Relaxed structures: Ni3Cu on amorphous Al2O3

The learned potential PET-MAD made the oxide and the electrode by melting and quenching. DFT then relaxed the atoms toward forces of 0.1 eV/Å.

A periodic stack of oxide and electrode (Al58Cu27Ni82O87), relaxed in r2SCAN:
254
Lattice="10.5 0 0 0 10.5 0 0 0 27.0163" pbc="T T T"
O 4.798 2.167 0.032
O 6.975 3.79 0.134
O 10.416 7.207 0.209
O 6.204 10.177 0.182
Al 5.292 3.845 0.407
Al 6.055 8.465 0.365
O 0.608 1.465 0.662
Al 0.804 3.235 0.829
O 7.749 7.971 0.828
Al 2.674 5.113 1.018
Al 5.935 1.102 1.054
O 4.541 8.258 1.213
O 0.743 9.367 1.268
Al 8.08 3.364 1.386
O 2.415 3.442 1.657
O 9.822 3.73 1.662
O 7.581 1.631 1.758
O 1.896 6.427 1.923
Al 0.519 7.655 1.952
Al 0.987 0.408 2.081
O 4.966 3.885 2.187
O 4.938 1.239 2.539
O 6.236 6.748 2.571
O 9.488 6.748 2.604
Al 7.867 7.569 2.647
Al 3.61 2.603 2.69
O 7.749 4.521 2.668
O 2.513 0.87 2.803
Al 4.671 7.598 2.79
Al 8.287 0.532 2.979
Al 6.092 5.009 2.978
O 10.066 0.535 3.105
Al 9.567 4.986 3.142
O 7.72 9.35 3.168
Al 3.979 0.109 3.501
O 3.828 6.278 3.605
O 0.842 4.849 3.729
Al 1.995 6.288 3.797
O 1.097 7.877 3.817
O 4.491 8.965 3.948
O 3.17 3.223 4.361
O 7.755 7.305 4.647
O 8.174 1.044 4.681
O 5.929 5.065 4.693
Al 10.137 0.699 4.912
Al 1.504 3.693 4.949
O 8.924 4.777 4.874
O 0.185 2.421 4.99
Al 7.81 9.029 4.985
O 4.015 0.8 5.1
Al 7.473 5.721 5.347
Al 4.312 5.72 5.391
Al 0.502 8.603 5.353
O 9.456 9.479 5.37
O 1.195 10.303 5.45
O 2.475 5.851 5.544
Al 4.104 2.537 5.811
Al 4.869 8.832 5.784
O 6.452 9.661 5.932
Al 9.668 3.594 5.964
O 5.895 2.465 6.122
Al 2.686 0.306 6.233
Al 7.319 1.413 6.209
O 5.035 7.137 6.163
O 0.685 4.338 6.467
O 4.331 4.288 6.602
O 0.42 7.381 6.583
O 3.471 9.327 6.728
O 2.671 1.986 6.773
O 8.566 2.564 6.762
O 7.185 5.192 6.973
Al 1.346 5.923 6.973
Al 6.005 3.897 7.284
Ni 6.865 10.242 7.878
Cu 5.562 6.927 8.114
Cu 9.332 9.814 8.216
Ni 8.826 1.639 8.435
Ni 9.984 7.5 8.432
Ni 2.107 2.33 8.548
Ni 3.571 4.43 8.488
Ni 7.957 5.997 8.543
Ni 3.284 8.536 8.474
Cu 6.534 2.064 8.989
Ni 7.561 8.222 9.08
Cu 10.234 5.228 9.187
Cu 1.773 6.677 9.316
Ni 8.227 3.873 9.409
Ni 1.108 9.113 9.456
Ni 3.022 0.144 9.689
Ni 4.178 2.282 9.656
Ni 10.484 2.82 9.683
Cu 5.754 4.415 9.655
Ni 5.175 8.54 9.883
Ni 7.722 0.043 9.957
Ni 1.816 4.342 10.006
Cu 4.105 6.245 9.987
Ni 5.348 0.303 10.088
Ni 10.446 0.519 10.149
Ni 6.474 6.58 10.43
Ni 9.344 8.898 10.43
Ni 8.408 2.049 10.763
Ni 8.9 6.549 10.766
Ni 2.969 8.249 10.816
Ni 1.994 2.035 10.875
Ni 3.811 3.891 11.229
Ni 5.981 2.706 11.26
Ni 9.72 4.173 11.424
Ni 0.698 5.959 11.446
Ni 7.025 8.782 11.391
Ni 0.684 8.191 11.533
Cu 7.438 4.608 11.587
Ni 2.12 10.31 11.79
Ni 10.374 1.951 12.022
Ni 2.941 5.923 12.036
Ni 4.464 9.695 12.042
Cu 6.555 0.604 12.13
Ni 8.876 0.073 12.236
Ni 3.972 1.562 12.205
Ni 4.921 7.375 12.189
Ni 1.493 3.874 12.33
Ni 5.38 5.075 12.699
Ni 7.234 6.755 12.679
Ni 9.078 8.187 12.672
Cu 8.086 2.647 12.946
Ni 9.5 5.947 13.123
Cu 2.336 8.05 13.225
Cu 0.452 9.813 13.321
Ni 1.675 1.738 13.416
Ni 5.753 2.637 13.59
Ni 3.506 3.918 13.575
Ni 6.762 8.926 13.718
Ni 10.086 3.651 13.787
Ni 1.257 5.74 13.826
Ni 5.202 0.281 14.078
Cu 7.622 4.864 14.16
Ni 2.7 10.26 14.222
Ni 7.431 0.826 14.342
Ni 9.899 1.313 14.26
Cu 3.564 6.217 14.34
Cu 4.447 8.557 14.309
Cu 8.94 9.553 14.545
Ni 3.656 1.896 14.614
Ni 5.89 6.713 14.597
Ni 8.256 7.189 14.943
Cu 0.172 7.656 14.875
Ni 1.587 3.789 15.076
Ni 5.459 4.376 15.112
Cu 7.833 2.879 15.394
Ni 9.931 5.251 15.466
Ni 2.529 8.277 15.743
Ni 0.605 9.948 15.759
Ni 1.801 1.45 15.868
Ni 5.567 1.912 15.882
Ni 10.238 2.748 16.108
Ni 6.76 9.856 16.056
Ni 4.187 10.261 16.123
Ni 3.574 3.59 16.221
Ni 8.914 0.737 16.298
Ni 1.766 6.024 16.258
Ni 4.243 5.874 16.546
Cu 6.865 5.912 16.6
Ni 5.061 8.127 16.621
Ni 9.095 8.805 16.703
Cu 8.446 4.166 17.278
Ni 9.269 6.547 17.269
Ni 0.765 8.067 17.367
Ni 7.058 1.803 17.528
Ni 2.252 10.089 17.461
Cu 3.778 1.648 17.585
Cu 5.727 3.942 17.572
Cu 0.426 4.458 17.579
Cu 7.118 8.014 17.803
Ni 3.087 7.549 17.89
Ni 1.288 1.939 18.019
Ni 10.44 10.364 18.007
Ni 5.582 10.216 18.073
Ni 9.357 2.032 18.236
Cu 2.859 4.648 18.167
Ni 8.016 10.33 18.218
Cu 5.356 6.396 18.539
Ni 7.668 5.736 18.937
Cu 9.215 8.322 19.003
Al 7.397 3.192 19.439
O 3.685 7.485 19.851
O 9.013 2.823 20.036
O 5.427 10.043 20.044
O 2.167 4.798 20.069
Al 2.373 6.465 20.415
O 0.777 7.29 20.534
O 6.177 2.48 20.638
O 1.079 2.122 20.669
Al 4.242 8.94 20.701
O 2.675 9.865 20.765
Al 6.381 0.706 20.945
O 7.951 5.639 20.869
Al 1.08 9.032 20.94
Al 9.41 6.642 20.963
O 8.764 8.244 21.023
O 10.477 10.396 21.046
Al 9.825 1.686 21.084
O 3.474 2.428 21.163
Al 2.016 3.514 21.177
O 8.096 0.631 21.277
Al 2.347 1.009 21.324
Al 4.958 3.259 21.636
O 5.092 5.045 21.675
Al 8.979 9.741 21.783
Al 6.858 5.218 22.16
O 2.684 6.445 22.206
O 4.686 8.337 22.337
O 5.67 0.432 22.555
O 10.027 6.159 22.561
O 1.085 8.653 22.709
O 9.975 2.276 22.813
Al 4.462 6.497 22.752
O 7.327 3.718 22.865
O 1.827 0.77 23.005
O 1.933 3.677 22.976
Al 1.148 6.92 22.971
O 6.346 6.489 23.302
O 4.811 3 23.433
O 9.355 9.868 23.49
Al 8.593 2.927 23.747
Al 5.088 9.534 23.762
Al 0.664 10.038 23.82
Al 5.854 1.619 23.872
Al 1.093 2.207 23.863
Al 3.363 3.859 24.082
O 3.956 5.559 24.323
Al 9.618 5.749 24.274
O 7.578 1.501 24.442
O 6.832 9.163 24.377
O 0.789 6.304 24.605
O 9.378 4.128 24.733
Al 6.938 7.401 24.652
O 4.75 0.582 24.789
O 4.053 8.458 24.839
Al 8.214 10.32 24.774
O 0.341 1.039 24.995
O 8.608 7.04 25.116
O 2.658 2.627 25.153
O 1.103 9.142 25.315
Al 4.224 6.588 25.801
Al 3.637 1.333 25.933
Al 2.744 8.911 25.932
O 5.902 7.168 26.068
O 9.174 9.786 26.201
Al 1.1 6.369 26.294
O 2.652 7.174 26.447
Al 0.548 0.013 26.476
O 2.677 0.046 26.605
Al 9.024 8.055 26.63
O 1.305 4.721 26.899
O 4.161 5.148 27.013

A periodic stack of oxide and electrode (Al58Cu27Ni82O87), relaxed in r2SCAN:
254
Lattice="10.5 0 0 0 10.5 0 0 0 27.6821" pbc="T T T"
O 1.767 1.469 0.11
Al 3.611 1.404 0.154
Al 8.957 5.394 0.217
O 5.386 7.733 0.323
O 6.99 1.848 0.391
Al 1.828 5.739 0.449
O 4.824 0.103 0.473
O 8.432 3.767 0.654
Al 4.148 8.978 0.678
Al 9.474 9.74 0.707
Al 6.564 0.201 0.765
O 7.925 6.612 0.775
O 0.115 5.299 0.867
O 9.568 1.006 0.989
O 0.824 9.626 1.136
Al 5.975 3.269 1.2
O 2.127 7.345 1.286
O 4.273 2.595 1.373
Al 6.373 6.628 1.441
Al 0.861 0.848 1.582
O 5.484 5.08 1.632
Al 8.695 2.403 1.733
O 2.267 4.805 2.036
O 9.092 8.822 2.142
O 3.713 9.227 2.39
Al 0.499 4.571 2.524
Al 3.938 5.125 2.543
O 6.509 10.023 2.462
O 10.296 2.913 2.556
O 2.155 1.439 2.672
O 7.097 2.729 2.687
Al 2.624 7.886 2.876
O 6.592 7.328 3.081
Al 3.467 2.445 3.237
Al 7.641 8.78 3.151
O 0.1 0.359 3.319
O 3.926 6.719 3.318
Al 10.277 9.173 3.438
Al 4.95 10.051 3.454
O 4.792 1.291 3.812
O 4.376 3.96 3.786
Al 0.733 1.955 3.87
O 10.346 5.358 3.891
O 1.27 8.292 3.947
Al 6.444 2.003 4.181
O 1.996 3.178 4.361
Al 5.308 7.254 4.37
O 8.807 8.793 4.498
O 5.137 8.914 4.717
O 7.506 0.823 4.815
O 10.21 1.934 5.285
O 6.288 3.175 5.529
Al 4.946 4.326 5.458
Al 9.879 5.485 5.542
O 2.263 6.186 5.504
Al 2.076 4.466 5.637
O 5.634 5.986 5.583
Al 1.387 7.647 5.689
Al 8.833 0.97 5.852
O 8.255 5.104 6.114
O 10.208 7.162 6.075
Al 8.962 8.428 6.223
O 3.571 3.972 6.442
O 0.46 4.31 6.442
O 1.662 9.04 6.714
O 9.53 10.058 6.691
Al 7.511 3.6 6.761
Al 10.444 2.691 6.883
O 7.523 7.766 6.886
Al 6.9 6.133 6.963
O 8.66 2.346 7.1
O 0.942 1.46 7.561
Al 0.625 10.211 7.614
O 6.584 4.558 7.89
Ni 3.367 3.719 8.316
Ni 2.244 8.498 8.541
Ni 3.464 6.085 8.716
Ni 7.878 7.701 8.876
Ni 10.275 8.23 9.218
Ni 4.377 1.823 9.285
Cu 1.727 1.989 9.301
Ni 5.657 6.738 9.327
Ni 9.938 5.991 9.431
Ni 5.301 4.321 9.587
Cu 1.455 4.545 9.626
Ni 7.689 5.347 9.561
Ni 3.363 10.322 9.606
Cu 5.969 10.447 9.856
Ni 0.928 10.071 10.01
Ni 1.775 6.911 10.119
Ni 4.071 8.165 10.106
Ni 9.477 3.766 10.311
Cu 8.793 9.722 10.511
Cu 7.766 1.483 10.699
Ni 3.287 3.32 10.663
Ni 10.157 1.406 10.758
Ni 6.512 8.327 10.854
Ni 3.872 5.819 10.956
Ni 8.632 7.23 11.027
Ni 7.055 3.654 11.145
Ni 5.383 1.865 11.35
Ni 2.46 1.034 11.38
Ni 6.251 5.935 11.425
Ni 0.327 5.577 11.534
Ni 0.295 8.068 11.488
Ni 1.013 3.077 11.585
Ni 2.431 9.066 11.573
Ni 4.533 10.057 11.756
Ni 8.46 5.193 12.111
Ni 4.93 4.013 12.213
Cu 6.843 10.228 12.319
Ni 2.427 4.7 12.437
Ni 0.583 10.407 12.373
Ni 9.269 3.013 12.477
Ni 2.301 6.968 12.462
Cu 4.709 7.7 12.487
Cu 8.831 0.805 12.817
Cu 9.058 8.924 12.832
Ni 3.083 2.545 12.961
Ni 7.176 7.408 13.062
Cu 6.965 2.668 13.354
Cu 9.759 6.705 13.476
Ni 2.811 10.399 13.496
Ni 0.327 4.429 13.58
Cu 4.922 1.204 13.665
Cu 6.49 5.168 13.708
Ni 1.024 8.494 13.715
Ni 0.74 1.921 13.77
Cu 4.101 5.737 13.805
Ni 5.402 9.41 14.052
Ni 8.619 4.397 14.395
Ni 4.863 3.443 14.563
Ni 1.693 6.292 14.62
Cu 3.321 8.091 14.607
Cu 10.023 10.325 14.603
Ni 6.984 0.691 14.775
Cu 2.373 4.045 14.808
Cu 7.791 8.929 14.825
Ni 9.03 2.082 14.873
Ni 5.652 7.301 14.985
Cu 2.78 1.716 15.141
Ni 7.917 6.589 15.408
Ni 9.986 8.094 15.505
Cu 1.647 9.839 15.562
Ni 10.194 5.78 15.677
Ni 3.959 10.174 15.746
Ni 0.107 3.539 15.791
Ni 7.036 2.81 15.898
Ni 5.999 4.989 16.035
Ni 5.067 1.631 16.227
Ni 3.772 6.083 16.161
Ni 0.493 1.28 16.28
Ni 6.212 9.568 16.436
Cu 8.627 0.181 16.508
Ni 1.72 7.644 16.634
Cu 3.729 3.658 16.689
Ni 8.304 4.611 16.655
Ni 1.684 5.232 16.993
Ni 4.228 8.249 17.072
Ni 6.249 7.058 17.203
Ni 8.238 8.379 17.326
Ni 2.88 1.449 17.443
Ni 0.018 9.404 17.378
Cu 9.148 2.367 17.593
Ni 6.804 1.127 17.725
Ni 10.067 6.979 17.707
Ni 1.219 3.012 17.768
Ni 2.418 9.695 17.837
Ni 10.091 4.66 17.97
Ni 4.72 0.049 18.077
Ni 5.122 4.981 18.232
Cu 7.005 3.502 18.295
Ni 0.735 0.812 18.549
Ni 4.816 2.462 18.517
Ni 7.865 6.008 18.53
Cu 3.15 6.604 18.511
Ni 6.399 9.018 18.701
Ni 3.004 4.138 18.868
Cu 8.742 10.428 18.903
Ni 1.205 8.088 18.974
Ni 5.468 6.94 19.403
Cu 3.902 8.793 19.507
Ni 3.061 0.686 19.639
Al 9.513 4.223 20.258
Al 9.42 6.934 20.394
O 8.223 5.566 20.467
O 0.09 8.271 20.54
O 0.016 2.773 20.776
O 2.741 4.156 20.78
O 0.159 5.545 20.771
O 8.816 0.334 20.898
O 1.931 1.033 21.195
Al 4.376 4.994 21.16
O 5.864 6.063 21.182
O 8.143 3.333 21.319
Al 1.708 2.774 21.368
Al 9.157 1.914 21.516
O 8.164 7.944 21.53
Al 7.071 4.69 21.732
Al 1.66 5.467 21.755
Al 0.908 8.464 22.034
O 3.359 6.195 22.101
O 2.558 9.049 22.118
Al 8.669 9.547 22.058
O 5.447 3.836 22.22
Al 6.704 7.22 22.25
Al 3.018 0.367 22.381
O 1.372 3.913 22.741
O 1.008 6.856 22.776
Al 3.626 7.801 22.915
O 5.407 8.222 22.919
O 3.272 2.149 23.027
O 10.244 9.399 22.979
O 7.395 5.859 23.247
O 7.399 10.05 23.204
O 9.292 1.813 23.288
Al 4.945 2.658 23.531
O 4.001 10.279 23.704
Al 5.726 9.879 23.832
O 6.162 1.458 24.087
Al 2.384 3.566 24.174
O 9.764 4.825 24.224
Al 7.961 1.023 24.31
Al 0.5 6.101 24.284
Al 9.865 3.065 24.472
O 3.052 7.934 24.616
O 2.026 5.292 24.711
O 4.121 3.646 24.826
Al 8.384 6.071 24.78
O 9.812 7.374 24.763
Al 10.342 9.247 24.761
O 1.048 2.595 25.078
O 1.335 10.131 25.248
O 8.843 10.136 25.22
Al 3.414 9.668 25.382
O 8.471 2.428 25.486
O 5.313 9.243 25.526
O 7.381 7.484 25.631
O 4.77 6.261 25.683
Al 2.905 6.477 25.701
Al 1.663 1.21 26.018
O 3.433 1.005 26.059
Al 5.714 7.647 26.174
Al 4.598 4.575 26.262
O 8.313 5.034 26.254
Al 8.352 8.791 26.286
O 1.427 6.864 26.66
Al 7.654 3.327 26.761
O 5.94 3.803 27.041
O 10.025 8.727 26.964
O 3.152 5.079 27.134
O 2.965 9.002 27.072
Al 1.318 8.394 27.612
O 7.724 9.647 27.678
